Relaxed structures from a DFT study of a vacancy of Si next to interstitial F in Si (Fd-3m)

They can include metastable forms and reference structures, such as a clean host or a free molecule. Learned potentials proposed many of the starting structures, and made any amorphous part.

A periodic cell (FSi255, net moment 1 μB), relaxed in DD-r2SCAN (8.5% exact exchange):
256
Lattice="-10.8755 10.8755 10.8755 10.8755 -10.8755 10.8755 10.8755 10.8755 -10.8755" pbc="T T T"
Si 10.867 8.161 -8.159
Si 6.798 9.521 -6.792
Si 5.434 5.433 -5.434
Si 8.156 8.157 -5.436
Si 5.439 10.882 -5.434
Si 5.43 16.314 -5.416
Si 9.52 4.089 -4.073
Si 6.794 6.797 -4.078
Si 12.222 6.8 -4.104
Si 4.077 9.518 -4.077
Si 9.518 9.519 -4.08
Si 6.798 12.249 -4.081
Si 4.08 14.951 -4.054
Si 13.569 5.413 -2.775
Si 10.873 2.717 -2.718
Si 16.31 2.724 -2.724
Si 5.431 2.751 -2.676
Si 8.154 5.444 -2.715
Si 5.436 8.158 -2.718
Si 10.88 8.154 -2.724
Si 2.715 10.874 -2.716
Si 8.163 10.882 -2.721
Si 5.438 13.585 -2.701
Si 2.719 16.314 -2.704
Si 14.957 1.36 -1.361
Si 12.233 4.077 -1.369
Si 4.073 6.796 -1.362
Si 9.516 6.801 -1.361
Si 14.92 6.764 -1.44
Si 6.799 9.52 -1.363
Si 1.358 14.952 -1.353
Si 4.067 1.365 -1.347
Si 9.526 1.37 -1.334
Si 6.798 4.102 -1.334
Si 4.075 12.225 -1.349
Si 5.431 0.006 0.01
Si 10.884 -0.001 0.013
Si 16.319 0.005 -0.001
Si 2.702 2.731 0.006
Si 8.155 2.728 0.013
Si 13.59 2.716 -0.007
Si 10.872 5.434 -0.007
Si 5.433 5.455 0.015
Si 16.264 5.459 -0.038
Si 13.614 8.108 -0.038
Si 2.711 8.153 -0.002
Si 8.161 8.163 -0.001
Si 5.438 10.868 0.006
Si 2.714 13.588 0.005
Si 5.441 16.307 0.007
Si 2.712 19.036 0.007
Si 14.944 4.08 1.345
Si 12.236 6.788 1.345
Si 9.52 -1.363 1.365
Si 14.967 -1.357 1.366
Si 20.382 -1.352 1.361
Si 4.064 -1.348 1.365
Si 1.314 1.403 1.366
Si 6.793 1.364 1.365
Si 12.238 1.361 1.366
Si 17.667 1.373 1.361
Si 4.07 4.087 1.363
Si 9.517 4.082 1.366
Si 1.345 6.803 1.361
Si 6.799 6.811 1.366
Si 4.075 9.507 1.36
Si 9.529 9.511 1.361
Si 1.35 12.228 1.36
Si 6.804 12.226 1.361
Si 4.077 14.947 1.362
Si 1.352 17.672 1.362
Si 16.315 -2.72 2.729
Si 2.691 0.026 2.715
Si 8.15 -0.006 2.717
Si 13.605 0.004 2.72
Si 19.025 0.01 2.721
Si 5.432 2.727 2.719
Si 10.862 2.706 2.722
Si 16.305 2.735 2.716
Si -0.069 2.787 2.715
Si 2.707 5.444 2.721
Si 8.16 5.449 2.72
Si 13.559 5.403 2.705
Si 10.891 8.149 2.716
Si -0.015 8.164 2.72
Si 5.436 8.159 2.729
Si -2.703 10.892 2.733
Si 2.714 10.867 2.715
Si 8.166 10.869 2.721
Si 0.001 13.596 2.722
Si 5.441 13.587 2.716
Si 2.717 16.312 2.716
Si 14.951 -4.082 4.083
Si 1.349 -1.35 4.072
Si 6.792 -1.364 4.073
Si 12.244 -1.36 4.072
Si -1.374 1.379 4.078
Si 4.068 1.369 4.073
Si 9.507 1.351 4.076
Si 14.957 1.368 4.081
Si 1.339 4.091 4.079
Si 6.796 4.088 4.072
Si 12.215 4.059 4.083
Si -1.406 6.826 4.068
Si 4.073 6.795 4.083
Si 9.524 6.801 4.081
Si 1.354 9.514 4.081
Si 6.801 9.517 4.083
Si -1.348 12.247 4.099
Si 4.078 12.224 4.069
Si -4.081 14.949 4.081
Si 1.359 14.954 4.076
Si -1.371 17.673 4.07
Si 4.076 17.671 4.072
Si 14.836 6.68 4.154
Si -3.937 9.658 4.303
Si 2.714 -2.714 5.423
Si 8.161 -2.723 5.424
Si 13.592 -2.72 5.442
Si -0.007 0.011 5.433
Si 5.433 0.005 5.424
Si 10.886 0.002 5.426
Si -2.733 2.748 5.423
Si 2.707 2.725 5.434
Si 8.158 2.73 5.426
Si 13.599 2.725 5.443
Si 5.436 5.436 5.442
Si 10.881 5.443 5.443
Si -0.032 5.45 5.423
Si 2.713 8.154 5.441
Si 8.162 8.158 5.442
Si 5.438 10.875 5.439
Si 2.721 13.585 5.423
Si -0.01 16.316 5.423
Si 13.594 8.149 5.459
Si -2.642 8.177 5.541
Si 0.012 10.879 5.452
Si -5.418 10.953 5.541
Si -2.715 13.607 5.452
Si 9.515 -6.798 6.796
Si 6.798 -4.079 6.78
Si 12.227 -4.081 6.8
Si 4.077 -1.358 6.78
Si 9.528 -1.36 6.774
Si 1.358 1.359 6.796
Si 6.796 1.372 6.774
Si 12.238 1.361 6.796
Si -1.366 4.082 6.797
Si 4.075 4.071 6.8
Si 9.517 4.082 6.796
Si -4.079 6.808 6.814
Si 1.346 6.794 6.795
Si 6.799 6.797 6.798
Si 12.231 6.8 6.821
Si -6.787 9.516 6.814
Si 4.078 9.513 6.797
Si 9.53 9.518 6.795
Si 1.369 12.239 6.802
Si 6.8 12.237 6.796
Si 4.08 14.941 6.771
Si -1.304 9.542 6.872
Si -4.053 12.291 6.872
Si 5.436 -2.72 8.133
Si 8.175 0.019 8.108
Si 10.874 -8.156 8.155
Si 8.15 -5.433 8.151
Si 13.585 -5.443 8.155
Si 10.861 -2.717 8.159
Si 2.723 -0.006 8.151
Si 0 2.718 8.155
Si 5.439 2.705 8.158
Si 10.878 2.722 8.155
Si -2.722 5.435 8.165
Si 2.713 5.429 8.155
Si 8.154 5.434 8.159
Si -5.435 8.16 8.178
Si 0.031 8.151 8.199
Si 5.438 8.155 8.157
Si 10.866 8.157 8.174
Si -8.16 10.873 8.165
Si -2.707 10.888 8.197
Si 2.724 10.873 8.161
Si 8.163 10.882 8.155
Si 6.822 -1.334 9.446
Si 9.507 -9.497 9.524
Si 6.786 -6.782 9.512
Si 12.215 -6.788 9.524
Si 9.487 -4.067 9.522
Si 1.374 -1.37 9.512
Si 12.227 -1.361 9.516
Si 4.089 1.331 9.522
Si -1.341 1.351 9.524
Si 9.515 1.36 9.505
Si -4.072 4.07 9.528
Si 1.368 4.059 9.524
Si 6.795 4.071 9.516
Si -6.797 6.798 9.53
Si -1.355 6.787 9.529
Si 4.076 6.793 9.513
Si 9.506 6.795 9.526
Si -9.525 9.523 9.528
Si -4.077 9.518 9.536
Si 1.382 9.517 9.542
Si 6.8 9.519 9.512
Si 10.863 -10.861 10.881
Si 8.14 -8.127 10.882
Si 10.845 -5.421 10.882
Si 8.103 -2.689 10.86
Si 5.467 -0.053 10.86
Si 0.029 -0.016 10.882
Si 10.862 -0.004 10.873
Si -2.705 2.707 10.881
Si 2.735 2.689 10.882
Si 8.152 2.706 10.873
Si 0.011 5.422 10.882
Si 5.434 5.43 10.874
Si 10.868 5.433 10.88
Si -2.714 8.15 10.885
Si 2.736 8.153 10.891
Si 8.148 8.158 10.881
Si 6.495 -3.827 12.153
Si 4.329 -1.662 12.153
Si 9.495 -1.363 12.232
Si 6.793 1.339 12.232
Si -1.316 4.033 12.242
Si 4.083 4.065 12.237
Si 9.508 4.07 12.236
Si -4.068 6.783 12.241
Si 1.367 6.789 12.238
Si 6.788 6.795 12.235
Si 9.405 -6.684 12.252
Si 1.472 1.249 12.252
Si 7.957 -5.242 13.559
Si 2.913 -0.199 13.559
Si 0.068 2.65 13.591
Si 5.445 2.704 13.595
Si -2.693 5.411 13.59
Si 2.724 5.426 13.597
Si 8.148 5.433 13.591
Si -5.441 8.154 13.59
Si 0.008 8.152 13.594
F 5.923 -2.234 14.415
Si 6.775 -6.753 14.938
Si 1.403 -1.381 14.938
Si 4.107 1.313 14.943
Si -4.07 4.069 14.947
Si -1.351 6.787 14.949
Si -1.341 1.346 14.954
Si 1.372 4.058 14.955
Si 0.028 -0.014 16.298
Si -2.709 2.712 16.308
Si 2.731 2.687 16.298
Si -5.433 5.434 16.299
Si 0.006 5.426 16.309
Si 1.363 1.353 17.673
Si 4.074 4.066 17.67

A periodic cell (FSi255, charge -1, net moment 2 μB), relaxed in DD-r2SCAN (8.5% exact exchange):
256
Lattice="-10.8755 10.8755 10.8755 10.8755 -10.8755 10.8755 10.8755 10.8755 -10.8755" pbc="T T T"
Si 10.886 8.17 -8.159
Si 9.534 6.817 -6.796
Si 10.883 5.444 -5.438
Si 5.444 5.453 -5.43
Si 8.157 8.163 -5.439
Si 4.088 4.095 -4.061
Si 9.53 4.087 -4.069
Si 6.799 6.808 -4.071
Si 12.237 6.8 -4.077
Si 9.511 9.52 -4.078
Si 6.788 12.236 -4.083
Si 5.444 2.726 -2.704
Si 10.883 2.718 -2.712
Si 16.311 2.72 -2.717
Si 2.717 5.446 -2.711
Si 8.157 5.441 -2.715
Si 13.595 5.426 -2.73
Si 5.432 8.163 -2.717
Si 10.87 8.157 -2.721
Si 8.145 10.879 -2.725
Si 5.434 13.599 -2.721
Si 4.076 1.359 -1.36
Si 14.952 1.361 -1.356
Si 12.237 4.079 -1.357
Si 4.075 6.802 -1.354
Si 9.512 6.799 -1.357
Si 14.942 6.787 -1.37
Si 6.79 9.519 -1.361
Si 12.216 9.516 -1.357
Si 4.076 12.238 -1.361
Si 9.507 12.223 -1.361
Si 9.534 1.361 -1.339
Si 6.799 4.085 -1.348
Si 10.886 -0.002 0.014
Si 16.312 -0.001 0.001
Si 2.714 2.718 -0.002
Si 8.157 2.717 0.007
Si 13.596 2.722 0.005
Si 5.432 5.44 0.007
Si 10.87 5.435 0.001
Si 13.573 8.135 -0.021
Si 2.715 8.159 0.003
Si 8.142 8.155 -0.002
Si 5.435 10.88 0.001
Si 10.861 10.877 0.005
Si 2.716 13.6 -0.005
Si 9.503 9.505 1.349
Si 4.076 -1.36 1.358
Si 9.513 -1.362 1.361
Si 14.951 -1.361 1.359
Si 20.389 -1.358 1.357
Si 1.356 1.358 1.358
Si 6.794 1.357 1.361
Si 12.238 1.362 1.368
Si 17.67 1.362 1.359
Si -1.362 4.077 1.359
Si 4.072 4.076 1.361
Si 9.511 4.078 1.363
Si 14.951 4.086 1.364
Si 1.356 6.795 1.359
Si 6.79 6.795 1.363
Si 12.216 6.799 1.359
Si -1.363 9.518 1.361
Si 4.077 9.517 1.36
Si 1.359 12.236 1.356
Si 6.798 12.235 1.362
Si 4.077 14.955 1.357
Si 1.359 17.675 1.356
Si 5.436 -2.719 2.719
Si 2.719 0.003 2.719
Si 8.155 -0.001 2.721
Si 13.595 0 2.722
Si 19.03 0.002 2.718
Si -0.002 2.718 2.719
Si 5.431 2.715 2.721
Si 10.874 2.722 2.724
Si 16.312 2.723 2.72
Si 2.715 5.437 2.721
Si 8.145 5.431 2.723
Si 13.589 5.45 2.717
Si -0.003 8.155 2.72
Si 5.435 8.158 2.723
Si 10.861 8.162 2.721
Si -2.719 10.88 2.724
Si 2.716 10.874 2.718
Si 8.159 10.874 2.717
Si 0.001 13.597 2.717
Si 5.436 13.595 2.718
Si -2.689 16.343 2.716
Si 2.719 16.316 2.717
Si 4.076 -4.076 4.08
Si 14.951 -4.079 4.078
Si 1.363 -1.351 4.082
Si 6.795 -1.36 4.081
Si 12.231 -1.361 4.077
Si 17.669 -1.358 4.076
Si -1.363 1.362 4.081
Si 4.075 1.359 4.082
Si 9.513 1.361 4.081
Si 14.951 1.363 4.078
Si -4.082 4.085 4.081
Si 1.357 4.076 4.082
Si 6.788 4.073 4.079
Si 12.233 4.088 4.079
Si -1.361 6.794 4.081
Si 4.076 6.796 4.081
Si 9.507 6.795 4.067
Si 1.359 9.512 4.08
Si 6.798 9.518 4.078
Si -1.355 12.237 4.081
Si 4.078 12.231 4.075
Si -4.024 15.007 4.099
Si 1.36 14.955 4.076
Si 5.436 -5.436 5.439
Si 2.72 -2.714 5.441
Si 8.155 -2.722 5.439
Si 13.59 -2.721 5.437
Si -0.001 0.005 5.442
Si 5.437 0 5.442
Si 10.874 0 5.437
Si 16.307 0.001 5.434
Si -2.722 2.723 5.441
Si 2.716 2.718 5.444
Si 8.153 2.722 5.442
Si 13.591 2.725 5.437
Si -0.003 5.435 5.443
Si 5.434 5.436 5.443
Si 10.876 5.454 5.434
Si -2.726 8.157 5.433
Si 2.715 8.151 5.444
Si 8.161 8.159 5.436
Si 10.898 10.848 5.384
Si 0.001 10.873 5.44
Si 5.436 10.874 5.439
Si -2.697 13.606 5.449
Si 2.718 13.588 5.432
Si 8.153 13.59 5.433
Si -5.362 10.888 5.517
Si 6.792 -4.074 6.803
Si 12.229 -4.086 6.792
Si 4.076 -1.355 6.805
Si 9.514 -1.36 6.796
Si 14.948 -1.359 6.795
Si 1.358 1.359 6.807
Si 6.793 1.362 6.804
Si 12.232 1.363 6.796
Si -1.357 4.074 6.807
Si 4.076 4.076 6.805
Si 9.519 4.087 6.794
Si 14.951 4.086 6.795
Si -4.083 6.798 6.795
Si 1.361 6.787 6.807
Si 6.798 6.8 6.795
Si 12.25 6.836 6.764
Si -1.359 9.511 6.798
Si 4.077 9.514 6.799
Si 9.527 9.53 6.779
Si 1.36 12.233 6.798
Si 6.794 12.236 6.799
Si 4.076 14.946 6.789
Si -4.024 12.255 6.851
Si 13.587 5.456 8.139
Si -5.451 8.162 8.142
Si 10.876 8.163 8.141
Si 8.157 10.872 8.15
Si 8.154 -5.438 8.157
Si 5.433 -2.714 8.167
Si 10.872 -2.723 8.155
Si 2.714 -0.003 8.169
Si 8.154 -0.002 8.158
Si 13.59 0.002 8.156
Si 0.001 2.715 8.173
Si 5.425 2.711 8.169
Si 10.873 2.724 8.155
Si -2.722 5.438 8.157
Si 2.711 5.42 8.175
Si 8.153 5.438 8.157
Si -0.001 8.15 8.16
Si 5.435 8.153 8.159
Si -2.689 10.872 8.187
Si 2.719 10.873 8.16
Si 6.792 -6.791 9.52
Si 12.229 -6.802 9.509
Si 9.509 -4.075 9.519
Si 12.231 -1.36 9.514
Si 6.788 -1.346 9.529
Si 4.062 1.36 9.539
Si 9.514 1.362 9.514
Si -4.077 4.076 9.519
Si 6.792 4.076 9.517
Si 12.236 4.088 9.506
Si -6.799 6.799 9.51
Si -1.357 6.788 9.522
Si 4.076 6.79 9.518
Si 9.518 6.803 9.507
Si -4.083 9.512 9.512
Si 1.359 9.513 9.519
Si 6.796 9.518 9.514
Si 9.513 12.235 9.51
Si 1.375 4.044 9.555
Si 8.155 -8.156 10.872
Si 5.433 -5.427 10.88
Si 10.872 -5.44 10.872
Si 8.147 -2.714 10.88
Si 5.407 -0.009 10.898
Si 10.872 0.001 10.874
Si -2.715 2.716 10.878
Si 8.15 2.714 10.876
Si -5.44 5.44 10.872
Si 0.001 5.422 10.882
Si 5.425 5.423 10.881
Si 10.874 5.441 10.869
Si -8.158 8.159 10.87
Si -2.722 8.152 10.874
Si 2.717 8.151 10.878
Si 8.154 8.155 10.872
Si -5.439 10.874 10.874
Si 10.873 10.876 10.87
Si 2.675 2.638 10.951
Si 6.788 -4.065 12.249
Si 4.05 -1.411 12.183
Si 6.79 1.358 12.243
Si -1.348 4.06 12.25
Si 4.064 4.056 12.24
Si 9.516 4.079 12.23
Si -4.08 6.794 12.237
Si 1.358 6.789 12.237
Si 6.793 6.793 12.232
Si 1.369 1.204 12.313
Si 8.154 -5.437 13.592
Si 5.407 -2.697 13.586
Si 0.023 2.664 13.567
Si 5.514 2.797 13.607
Si -2.718 5.43 13.591
Si 2.718 5.43 13.598
Si -0.003 8.151 13.595
Si 5.436 8.155 13.593
F 3.497 0.508 14.103
Si 1.369 -1.281 14.799
Si 1.353 4.056 14.937
Si 4.062 -4.056 14.955
Si 6.79 -1.351 14.953
Si -1.358 1.36 14.955
Si -4.081 4.08 14.955
Si -1.363 6.791 14.954
Si 4.28 1.508 15.103
Si 2.675 -2.644 16.232
Si 5.425 -5.425 16.306
Si 2.721 2.743 16.338
Si 0 5.423 16.303
Si 4.064 -1.354 17.651
Si 1.353 1.343 17.651
Si -1.365 4.075 17.669
Si 2.718 0.004 19.024
Si 0 2.709 19.018
Si 1.358 -1.357 20.384

A periodic cell (FSi255, charge +1), relaxed in r2SCAN:
256
Lattice="-10.8885 10.8885 10.8885 10.8885 -10.8885 10.8885 10.8885 10.8885 -10.8885" pbc="T T T"
Si 10.885 10.89 -10.885
Si 9.527 9.526 -9.526
Si 10.887 8.166 -8.165
Si 8.167 10.885 -8.162
Si 9.525 6.806 -6.805
Si 6.804 9.526 -6.802
Si 12.247 9.527 -6.804
Si 9.527 12.247 -6.802
Si 6.804 14.958 -6.802
Si 5.44 5.445 -5.44
Si 10.887 5.446 -5.446
Si 8.163 8.163 -5.443
Si 5.444 10.885 -5.439
Si 8.169 13.604 -5.437
Si 4.08 4.082 -4.079
Si 9.531 4.092 -4.075
Si 6.8 6.806 -4.081
Si 12.245 6.806 -4.089
Si 4.08 9.526 -4.079
Si 9.522 9.528 -4.084
Si 6.804 12.247 -4.079
Si 5.441 2.738 -2.702
Si 10.886 2.72 -2.72
Si 2.717 5.444 -2.717
Si 8.159 5.446 -2.719
Si 13.597 5.432 -2.737
Si 5.441 8.166 -2.719
Si 10.879 8.159 -2.727
Si 2.721 10.889 -2.721
Si 8.166 10.886 -2.717
Si 5.448 13.618 -2.729
Si 2.728 16.339 -2.726
Si 4.08 1.361 -1.358
Si 1.354 4.085 -1.355
Si 12.244 4.078 -1.362
Si 17.695 4.07 -1.37
Si 4.08 6.805 -1.358
Si 9.517 6.806 -1.361
Si 14.958 6.792 -1.39
Si 1.359 9.528 -1.357
Si 6.801 9.527 -1.359
Si 12.236 9.529 -1.37
Si 4.08 12.255 -1.365
Si 1.363 14.974 -1.363
Si 9.531 1.365 -1.348
Si 6.803 4.093 -1.348
Si 5.44 0 0.004
Si 10.887 -0.006 0.006
Si 16.333 -0.005 0.004
Si 2.717 2.723 0.004
Si 8.159 2.721 0.006
Si 13.597 2.703 -0.009
Si 19.047 2.724 0.008
Si 5.44 5.449 0.009
Si 10.869 5.432 -0.009
Si 16.29 5.418 -0.023
Si -0.008 5.451 0.011
Si 13.584 8.124 -0.023
Si 2.72 8.167 0.002
Si 8.161 8.167 0.004
Si -0.003 10.887 0.002
Si 5.443 10.892 -0.002
Si 10.89 10.882 0.008
Si 2.721 13.612 -0.001
Si 8.167 13.608 0.003
Si 0.001 16.333 -0.001
Si 5.444 16.331 0.003
Si 2.72 19.055 0.003
Si 4.079 -1.36 1.364
Si 9.525 -1.365 1.366
Si 14.974 -1.364 1.368
Si 1.352 1.367 1.363
Si 6.8 1.359 1.366
Si 12.245 1.351 1.366
Si 17.693 1.354 1.365
Si 4.08 4.082 1.365
Si 9.517 4.079 1.366
Si 14.958 4.05 1.352
Si 1.361 6.807 1.367
Si 6.801 6.808 1.368
Si 12.216 6.792 1.352
Si -1.361 9.531 1.377
Si 4.081 9.528 1.361
Si 9.52 9.527 1.365
Si 1.36 12.25 1.362
Si 6.803 12.249 1.363
Si -1.361 14.971 1.362
Si 4.082 14.971 1.363
Si 1.36 17.693 1.363
Si 5.445 -2.721 2.724
Si 10.887 -2.725 2.726
Si 16.333 -2.725 2.727
Si 2.716 0.004 2.725
Si 8.163 -0.003 2.723
Si 13.61 -0.005 2.727
Si -0.011 2.73 2.73
Si 5.441 2.721 2.726
Si 10.879 2.713 2.719
Si 16.33 2.713 2.724
Si 2.72 5.442 2.726
Si 8.161 5.444 2.727
Si 13.583 5.418 2.683
Si 0.004 8.169 2.729
Si 5.441 8.167 2.727
Si 10.879 8.164 2.724
Si -2.678 10.933 2.737
Si 2.722 10.889 2.722
Si 8.162 10.889 2.726
Si 0.015 13.626 2.723
Si 5.443 13.61 2.723
Si -2.722 16.333 2.722
Si 2.727 16.338 2.722
Si 4.085 -4.081 4.084
Si 9.527 -4.086 4.085
Si 14.967 -4.085 4.088
Si 6.804 -1.362 4.085
Si 12.247 -1.364 4.087
Si 4.08 1.361 4.085
Si 9.522 1.356 4.088
Si 14.971 1.354 4.087
Si 1.359 4.083 4.088
Si 6.801 4.082 4.087
Si 12.236 4.07 4.089
Si 14.889 6.724 4.082
Si -1.361 6.817 4.091
Si 4.081 6.801 4.088
Si 9.52 6.805 4.087
Si 1.365 9.529 4.089
Si 6.803 9.527 4.087
Si 12.235 9.527 4.086
Si 4.083 12.248 4.083
Si 9.524 12.249 4.087
Si -1.331 12.28 4.105
Si -4.082 14.976 4.089
Si 1.37 14.981 4.086
Si 6.805 14.97 4.084
Si -3.963 9.648 4.208
Si 5.444 -5.445 5.443
Si 10.885 -5.445 5.449
Si 2.721 -2.722 5.443
Si 8.167 -2.722 5.444
Si 0.001 -0.003 5.448
Si 5.444 0.001 5.444
Si 10.889 0 5.446
Si 2.721 2.719 5.449
Si 8.166 2.723 5.446
Si 13.614 2.724 5.441
Si -0.003 5.442 5.447
Si 10.89 5.448 5.441
Si 2.722 8.162 5.448
Si 8.162 8.166 5.449
Si 5.441 10.886 5.446
Si 2.724 13.609 5.442
Si 13.604 -2.723 5.452
Si 5.443 5.439 5.452
Si -2.678 8.177 5.493
Si -5.434 10.933 5.493
Si 0.014 10.895 5.454
Si 10.881 10.892 5.451
Si -2.717 13.625 5.454
Si 9.524 -6.805 6.811
Si 6.804 -4.083 6.803
Si 12.241 -4.086 6.815
Si 4.082 -1.361 6.803
Si 9.527 -1.362 6.806
Si 1.361 1.358 6.811
Si 6.804 1.361 6.806
Si 12.249 1.362 6.807
Si -1.361 4.081 6.809
Si 4.08 4.075 6.815
Si 9.528 4.084 6.807
Si 14.97 4.097 6.792
Si -4.08 6.817 6.81
Si 1.36 6.803 6.81
Si 6.803 6.803 6.809
Si 12.263 6.804 6.792
Si -6.794 9.531 6.81
Si -1.33 9.545 6.84
Si 4.083 9.523 6.808
Si 9.524 9.527 6.809
Si 6.805 12.245 6.804
Si -4.066 12.281 6.84
Si 1.37 12.253 6.813
Si 4.084 14.967 6.799
Si 10.884 -8.164 8.173
Si 8.159 -5.44 8.172
Si 5.441 -2.725 8.161
Si 10.877 -2.718 8.178
Si 2.726 -0.007 8.172
Si 8.169 0.003 8.164
Si 0.002 2.718 8.173
Si 5.447 2.712 8.178
Si 10.89 2.724 8.167
Si -2.724 5.442 8.168
Si 2.722 5.439 8.172
Si 8.167 5.443 8.167
Si -5.442 8.169 8.175
Si 0.015 8.163 8.186
Si 5.443 8.164 8.17
Si 10.896 8.17 8.16
Si -8.169 10.887 8.168
Si -2.717 10.895 8.185
Si 2.724 10.882 8.169
Si 8.163 10.889 8.172
Si 5.437 13.602 8.161
Si 9.524 -9.526 9.532
Si 9.509 -4.084 9.546
Si 6.804 -1.362 9.517
Si 4.082 1.344 9.546
Si -1.36 1.358 9.532
Si 9.527 1.361 9.529
Si -4.083 4.083 9.53
Si 1.363 4.077 9.534
Si 6.806 4.082 9.531
Si -6.804 6.807 9.532
Si -1.361 6.803 9.531
Si 4.082 6.803 9.531
Si 9.533 6.803 9.523
Si -9.528 9.528 9.53
Si -4.082 9.529 9.536
Si 1.37 9.526 9.541
Si 6.805 9.524 9.53
Si 4.084 12.24 9.527
Si 8.134 -2.703 10.916
Si 5.463 -0.032 10.916
Si 2.728 2.714 10.899
Si 8.165 2.719 10.89
Si 0.001 5.439 10.892
Si 5.444 5.443 10.89
Si -2.722 8.162 10.893
Si 2.727 8.163 10.898
Si 8.169 8.165 10.887
Si 6.799 -4.164 12.172
Si 4.002 -1.368 12.173
Si 6.806 6.804 12.25
Si 9.509 -6.791 12.253
Si 1.375 1.344 12.253
Si 6.808 1.362 12.265
Si -1.356 4.075 12.251
Si 4.084 4.084 12.255
Si -4.083 6.801 12.252
Si 1.36 6.803 12.253
Si 8.134 -5.42 13.634
Si 2.746 -0.032 13.634
Si 0.007 2.712 13.618
Si 5.446 2.727 13.617
Si -2.719 5.439 13.614
Si 2.72 5.443 13.615
F 5.976 -2.191 14.148
Si 4.094 1.362 14.979
Si 1.36 4.082 14.977
Si 5.463 -5.42 16.305
Si 2.745 -2.703 16.305
Si -2.725 2.723 16.337
Si 2.719 2.719 16.336
Si 1.358 1.361 17.698
